Relaxed crystal structures

Sr2FeAlO6 (P4/mmm), relaxed in r2SCAN+U:
{"group": "P4/mmm", "cell": {"a": 3.811, "c": 7.618}, "sites": [["Sr", "2g", 0, 0, 0.2532], ["Fe", "1c", 0.5, 0.5, 0], ["Al", "1d", 0.5, 0.5, 0.5], ["O", "2e", 0, 0.5, 0.5], ["O", "2f", 0, 0.5, 0], ["O", "2h", 0.5, 0.5, 0.2433]]}

NaBi2FeO6 (R3), relaxed in r2SCAN+U:
{"group": "R3", "cell": {"a": 5.683, "c": 13.899}, "sites": [["Bi", "3a", 0, 0, 0], ["Na", "3a", 0, 0, 0.4868], ["Bi", "3a", 0, 0, 0.7198], ["Fe", "3a", 0, 0, 0.227], ["O", "9b", 0.0997, 0.3658, 0.7899], ["O", "9b", 0.0819, 0.7486, 0.2949]]}
